Relaxed structures: Fm-3m SrS(100) on I4/mmm Ba3In2O6(001)

5 cells of SrS(100) on 5 of Ba3In2O6(001), with [03-1] along [2-10]; the film is strained by −1.6% and −1.6% in the plane and +0.8% along its normal. The learned potential PET-MAD placed the film on the substrate, for up to three pairs of terminations. DFT then relaxed up to 6 Å on each side of the interface, with the rest of the substrate held and the rest of the film rigid, and the same atoms of each slab alone.

The interface (45 Ba, 30 In, 90 O, 30 S and 30 Sr atoms), relaxed in r2SCAN+rVV10:
225
Lattice="4.1927 8.3855 0 -8.3855 4.1927 0 0 0 61.44" pbc="T T F"
O -2.101 2.101 6.737
O -6.293 6.294 6.737
O -2.101 6.294 6.737
O 2.092 6.294 6.737
O -2.101 10.487 6.737
Ba -4.191 4.19 7.058
Ba 0.002 4.19 7.058
Ba -4.191 8.383 7.058
Ba 0.002 8.383 7.058
Ba -4.191 12.575 7.058
In -2.096 2.098 8.796
In -6.289 6.29 8.796
In -2.096 6.29 8.796
In 2.096 6.29 8.796
In -2.096 10.483 8.796
O -0.001 2.096 9.194
O -6.29 4.193 9.196
O -2.097 4.193 9.196
O 2.096 4.193 9.196
O -4.194 6.288 9.194
O -0.001 6.288 9.194
O -2.097 8.386 9.196
O 2.096 8.386 9.196
O -4.194 10.481 9.194
O -0.001 10.481 9.194
Ba -4.194 4.191 11.005
Ba -0.001 4.191 11.005
Ba -4.194 8.384 11.005
Ba -0.001 8.384 11.005
Ba 4.192 8.384 11.005
O -4.193 2.096 12.818
O 0 2.096 12.818
O -6.289 4.193 12.818
O -2.096 4.193 12.818
O 2.096 4.193 12.818
O -4.193 6.289 12.818
O 0 6.289 12.818
O -2.096 8.386 12.818
O 2.096 8.385 12.818
O -4.193 10.482 12.818
In -2.096 2.096 13.212
In -6.289 6.289 13.212
In -2.096 6.289 13.212
In 2.096 6.289 13.212
In -2.096 10.482 13.212
Ba 0 0 14.957
Ba -4.193 4.193 14.957
Ba 0 4.193 14.957
Ba -4.193 8.386 14.957
Ba 0 8.386 14.957
O -2.096 2.096 15.294
O -6.289 6.289 15.294
O -2.096 6.289 15.294
O 2.096 6.289 15.294
O -2.096 10.482 15.294
O 0 0 17.503
O -4.193 4.193 17.503
O 0 4.193 17.503
O -4.193 8.386 17.503
O 0 8.386 17.503
Ba -2.096 2.096 17.84
Ba -6.289 6.289 17.84
Ba -2.096 6.289 17.84
Ba 2.096 6.289 17.84
Ba -2.096 10.482 17.84
In 0 0 19.584
In -4.193 4.193 19.584
In 0 4.193 19.584
In -4.193 8.385 19.584
In 0 8.385 19.584
O -4.193 2.096 19.979
O 0 2.096 19.979
O -6.289 4.193 19.979
O -2.096 4.193 19.979
O 2.096 4.193 19.979
O -4.193 6.289 19.979
O 0 6.289 19.979
O -2.096 8.386 19.979
O 2.096 8.385 19.979
O -4.193 10.482 19.979
Ba -2.096 2.096 21.785
Ba -6.289 6.289 21.785
Ba -2.096 6.289 21.785
Ba 2.096 6.289 21.785
Ba -2.096 10.482 21.785
O -4.193 2.096 23.591
O 0 2.096 23.591
O -6.289 4.193 23.591
O -2.096 4.193 23.591
O 2.096 4.193 23.591
O -4.193 6.289 23.591
O 0 6.289 23.591
O -2.096 8.386 23.591
O 2.096 8.385 23.591
O -4.193 10.482 23.591
In 0 0 23.985
In -4.193 4.193 23.985
In 0 4.193 23.985
In -4.193 8.386 23.985
In 0 8.386 23.985
Ba -2.096 2.096 25.729
Ba -6.289 6.289 25.729
Ba -2.096 6.289 25.729
Ba 2.096 6.289 25.729
Ba -2.096 10.482 25.729
O 0 0 26.067
O -4.193 4.193 26.067
O 0 4.193 26.067
O -4.193 8.385 26.067
O 0 8.385 26.067
O -2.096 2.096 28.275
O -6.289 6.289 28.275
O -2.096 6.289 28.275
O 2.096 6.289 28.275
O -2.096 10.482 28.275
Ba 0 0 28.613
Ba -4.193 4.193 28.613
Ba 0 4.193 28.613
Ba -4.193 8.386 28.613
Ba 0 8.386 28.613
In -2.096 2.096 30.357
In -6.289 6.289 30.357
In -2.096 6.289 30.357
In 2.096 6.289 30.357
In -2.096 10.482 30.357
O -4.193 2.096 30.751
O 0 2.096 30.751
O -6.289 4.193 30.751
O -2.096 4.193 30.751
O 2.096 4.193 30.751
O -4.193 6.289 30.751
O 0 6.289 30.751
O -2.096 8.386 30.751
O 2.096 8.385 30.751
O -4.193 10.482 30.751
Ba -4.21 4.166 32.541
Ba 0.03 4.176 32.54
Ba -4.22 8.402 32.544
Ba 0.016 8.417 32.543
Ba -0.002 0.007 32.606
O -2.062 4.162 34.145
O -4.224 6.258 34.175
O 0.027 6.329 34.165
O -2.132 8.414 34.193
O -4.189 2.096 34.358
O 2.097 4.2 34.356
In -2.097 6.276 34.513
O 0.028 2.044 34.634
O -6.345 4.172 34.622
O 2.149 8.421 34.627
O -4.221 10.537 34.617
In -2.14 2.17 34.887
In 2.029 6.247 34.87
In -6.232 6.342 34.883
In -2.045 10.431 34.866
Ba -4.208 12.537 36.422
Ba -0.113 4.219 36.517
Ba -4.185 4.332 36.514
O -2.093 6.279 36.523
Ba -0.048 8.251 36.497
Ba -4.032 8.355 36.494
O -2.201 2.628 36.916
O 1.623 6.221 36.912
O -5.807 6.439 36.919
O -1.983 10.056 36.914
Sr -2.461 3.366 39.532
Sr 0.958 6.016 39.515
Sr -5.118 6.775 39.526
Sr -1.702 9.44 39.507
S 0.396 3.047 39.618
S -5.44 3.919 39.609
S -2.083 6.418 39.572
S 1.284 8.872 39.597
S -4.556 9.772 39.587
Sr 0.016 0.124 39.958
Sr -2.079 6.41 42.549
Sr 0.434 3.096 42.649
S -2.49 3.454 42.605
Sr -5.393 3.891 42.646
S 0.874 5.996 42.607
S -5.034 6.815 42.605
Sr 1.229 8.918 42.639
S -1.671 9.361 42.607
Sr -4.593 9.719 42.636
S 0.016 0.119 42.731
Sr 0.016 0.119 45.653
S 0.435 3.054 45.653
Sr -2.499 3.474 45.653
S -5.434 3.893 45.653
Sr 0.855 5.989 45.653
S -2.08 6.408 45.653
Sr -5.015 6.828 45.653
S 1.274 8.924 45.653
Sr -1.661 9.343 45.653
S -4.596 9.763 45.653
S 0.016 0.119 48.688
Sr 0.435 3.054 48.688
S -2.499 3.474 48.688
Sr -5.434 3.893 48.688
S 0.855 5.989 48.688
Sr -2.08 6.408 48.688
S -5.015 6.828 48.688
Sr 1.274 8.924 48.688
S -1.661 9.343 48.688
Sr -4.596 9.763 48.688
Sr 0.021 0.121 51.725
S 0.441 3.058 51.707
Sr -2.494 3.475 51.725
S -5.429 3.896 51.707
Sr 0.86 5.991 51.725
S -2.075 6.412 51.707
Sr -5.01 6.829 51.725
S 1.279 8.927 51.707
Sr -1.656 9.345 51.725
S -4.591 9.766 51.707
S 0.022 0.121 54.727
Sr 0.441 3.054 54.682
S -2.494 3.475 54.727
Sr -5.429 3.893 54.682
S 0.861 5.991 54.727
Sr -2.075 6.409 54.682
S -5.009 6.829 54.727
Sr 1.279 8.924 54.682
S -1.655 9.345 54.727
Sr -4.59 9.763 54.682

The strained slab of Fm-3m SrS(100) alone (30 S and 30 Sr atoms), relaxed in r2SCAN+rVV10:
60
Lattice="4.1927 8.3855 0 -8.3855 4.1927 0 0 0 28.8" pbc="T T F"
S 0.438 3.072 6.843
S -5.432 3.909 6.843
S -2.077 6.426 6.843
S 1.275 8.94 6.843
S -4.593 9.779 6.842
Sr 0.019 0.135 6.89
Sr -2.498 3.489 6.889
Sr 0.857 6.003 6.889
Sr -5.013 6.844 6.889
Sr -1.658 9.359 6.888
Sr 0.435 3.07 9.846
Sr -5.435 3.909 9.846
Sr -2.08 6.424 9.848
Sr 1.274 8.94 9.846
Sr -4.596 9.779 9.846
S 0.015 0.136 9.864
S -2.502 3.49 9.864
S 0.854 6.005 9.865
S -5.017 6.846 9.865
S -1.661 9.361 9.865
Sr 0.013 0.136 12.884
S 0.433 3.07 12.884
Sr -2.502 3.49 12.884
S -5.437 3.909 12.884
Sr 0.852 6.005 12.884
S -2.083 6.425 12.884
Sr -5.018 6.844 12.884
S 1.271 8.94 12.884
Sr -1.664 9.36 12.884
S -4.599 9.779 12.884
S 0.013 0.136 15.92
Sr 0.433 3.07 15.92
S -2.502 3.49 15.92
Sr -5.437 3.909 15.92
S 0.852 6.005 15.92
Sr -2.083 6.425 15.92
S -5.018 6.844 15.92
Sr 1.271 8.94 15.92
S -1.664 9.36 15.92
Sr -4.599 9.779 15.92
S 0.438 3.074 18.938
S -5.432 3.912 18.938
S -2.078 6.428 18.938
S 1.276 8.944 18.938
S -4.593 9.782 18.938
Sr 0.018 0.137 18.956
Sr -2.497 3.491 18.956
Sr 0.857 6.007 18.956
Sr -5.013 6.846 18.956
Sr -1.659 9.361 18.956
Sr 0.438 3.07 21.913
Sr -5.431 3.909 21.913
Sr -2.077 6.425 21.913
Sr 1.277 8.94 21.913
Sr -4.593 9.779 21.913
S 0.019 0.137 21.958
S -2.496 3.491 21.958
S 0.858 6.007 21.958
S -5.012 6.845 21.958
S -1.658 9.361 21.958
